Relaxed structures from a DFT study of the aqueous equilibrium [Cu(H2O)6]²⁺ + C2H3N3 ⇌ [Cu(C2H3N3)(H2O)5]²⁺ + H2O; ligand, in any protonation state: 1,2,3-triazole

They can include metastable forms and fragments. Learned potentials proposed many of the starting structures.

A dissolved species (2 C, 1 Cu, 13 H, 3 N and 5 O atoms, charge +2, doublet), relaxed in B3LYP-D4 in a continuum of water:
24
pbc="F F F"
Cu -0.696 -0.389 -0.303
C 2.896 1.318 0.9
C 2.214 0.308 0.251
N 0.891 0.594 0.371
N 0.716 1.703 1.045
N 1.921 2.135 1.36
H 3.953 1.511 1.063
H 2.575 -0.57 -0.274
O -0.637 0.606 -2.39
O -0.842 -1.63 1.645
O -2.373 -1.343 -0.892
O -1.931 1.139 0.375
O 0.509 -1.881 -1.109
H 2.024 3 1.895
H -1.07 1.475 -2.381
H 0.271 0.79 -2.678
H -1.75 -1.863 1.893
H -0.488 -1.164 2.42
H -2.29 -2.313 -0.89
H -2.629 -1.107 -1.8
H -1.391 1.76 0.901
H -2.631 0.823 0.97
H 0.109 -2.296 -1.892
H 0.649 -2.607 -0.479

A dissolved species (2 C, 1 Cu, 11 H, 3 N and 4 O atoms, charge +2, doublet), relaxed in B3LYP-D4 in a continuum of water:
21
pbc="F F F"
Cu 0.247 0.948 0.161
C -0.1 -3.157 0.723
C 0.694 -2.055 0.475
N -0.131 -0.974 0.48
N -1.367 -1.337 0.711
N -1.345 -2.646 0.857
H 0.115 -4.218 0.812
H 1.763 -1.978 0.304
O -0.093 0.86 -2.048
O 2.246 0.587 0.094
O -1.622 1.404 0.797
O 0.655 2.911 0.198
H -0.33 1.711 -2.451
H -2.151 0.582 0.844
H 2.804 1.376 0.202
H -0.113 3.498 0.081
H -2.214 -3.148 1.052
H 1.314 3.202 -0.456
H -2.105 2.007 0.207
H 2.54 0.171 -0.736
H -0.806 0.254 -2.307

A dissolved species (2 C, 1 Cu, 9 H, 3 N and 3 O atoms, charge +2, doublet), relaxed in B3LYP-D4 in a continuum of water:
18
pbc="F F F"
Cu 0.314 1.024 0.396
C -0.442 -1.917 0.354
C -0.606 -2.885 -0.617
N -0.345 -2.24 -1.777
N -0.04 -0.975 -1.591
N -0.099 -0.774 -0.297
H -0.542 -1.972 1.434
H -0.876 -3.937 -0.574
O 1.174 1.479 -1.339
O 0.828 2.807 1.082
O -0.443 0.559 2.177
H -0.361 -2.622 -2.726
H 0.985 2.366 -1.692
H 0.912 0.837 -2.03
H 1.05 3.492 0.427
H 0.217 3.225 1.715
H -0.341 1.223 2.882
H -1.385 0.31 2.178

A dissolved species (2 C, 1 Cu, 13 H, 3 N and 5 O atoms, charge +2, doublet), relaxed in B3LYP-D4 in a continuum of water:
24
pbc="F F F"
Cu -0.665 -0.303 -0.297
C 2.995 1.188 0.992
C 2.273 0.271 0.254
N 0.961 0.568 0.442
N 0.829 1.597 1.239
N 2.051 1.968 1.566
H 4.06 1.341 1.145
H 2.6 -0.55 -0.376
O -0.45 0.778 -2.34
O -0.906 -1.596 1.618
O -2.383 -1.156 -0.927
O -1.814 1.274 0.388
O 0.466 -1.844 -1.099
H 2.188 2.764 2.193
H -1.18 1.387 -2.535
H -0.412 0.186 -3.108
H -0.517 -1.185 2.406
H -1.83 -1.769 1.862
H -2.315 -2.121 -1.031
H -2.662 -0.821 -1.797
H -1.276 1.813 1
H -2.59 0.986 0.898
H 0.137 -2.142 -1.964
H 0.442 -2.633 -0.53

A dissolved species with 12 outer waters (2 C, 1 Cu, 37 H, 3 N and 17 O atoms, charge +2, doublet), relaxed in B3LYP-D4 in a continuum of water:
60
pbc="F F F"
Cu -0.164 -0.524 0.05
C 3.64 1.06 0.601
C 2.664 0.481 -0.188
N 1.591 0.265 0.614
N 1.848 0.668 1.833
N 3.077 1.146 1.826
H 4.65 1.401 0.392
H 2.666 0.218 -1.241
O -0.069 0.646 -1.982
O -0.37 -1.757 2.107
O -1.941 -1.294 -0.509
O -1.128 1.104 0.94
O 0.85 -2.1 -0.787
H 3.49 1.528 2.713
H -0.986 0.836 -2.292
H 0.374 1.526 -1.969
H -1.165 -2.318 2.015
H -0.558 -1.099 2.806
H -2.126 -2.154 -0.045
H -2.021 -1.463 -1.494
H -1.129 1 1.922
H -2.071 1.167 0.646
H 0.8 -2.061 -1.772
H 0.546 -3.002 -0.517
O 0.186 -4.549 0.22
H 0.462 -5.377 -0.202
H 0.771 -4.42 1.01
O 0.555 -1.515 -3.421
H 0.485 -0.592 -3.063
H 1.235 -1.501 -4.11
O -2.235 -1.532 -3.15
H -2.42 -0.579 -3.275
H -1.309 -1.641 -3.453
O -0.432 0.608 3.515
H 0.489 0.751 3.202
H -0.524 1.076 4.358
O 0.844 3.226 -1.94
H 1.733 3.526 -2.183
H 0.736 3.413 -0.97
O -2.624 1.274 -2.866
H -3.085 1.319 -2.002
H -2.33 2.194 -3.074
O -3.55 0.903 -0.235
H -4.423 0.9 0.185
H -3.262 -0.036 -0.296
O -1.467 3.715 -3.396
H -1.906 4.504 -3.043
H -0.628 3.636 -2.885
O 4.177 2.14 4.142
H 4.072 1.55 4.906
H 3.783 2.981 4.425
O 0.346 3.456 0.692
H -0.222 2.657 0.788
H -0.225 4.203 0.924
O 1.569 -3.669 2.389
H 0.955 -2.895 2.374
H 2.43 -3.313 2.12
O -2.207 -3.515 0.95
H -2.992 -4.078 1.025
H -1.458 -4.093 0.669
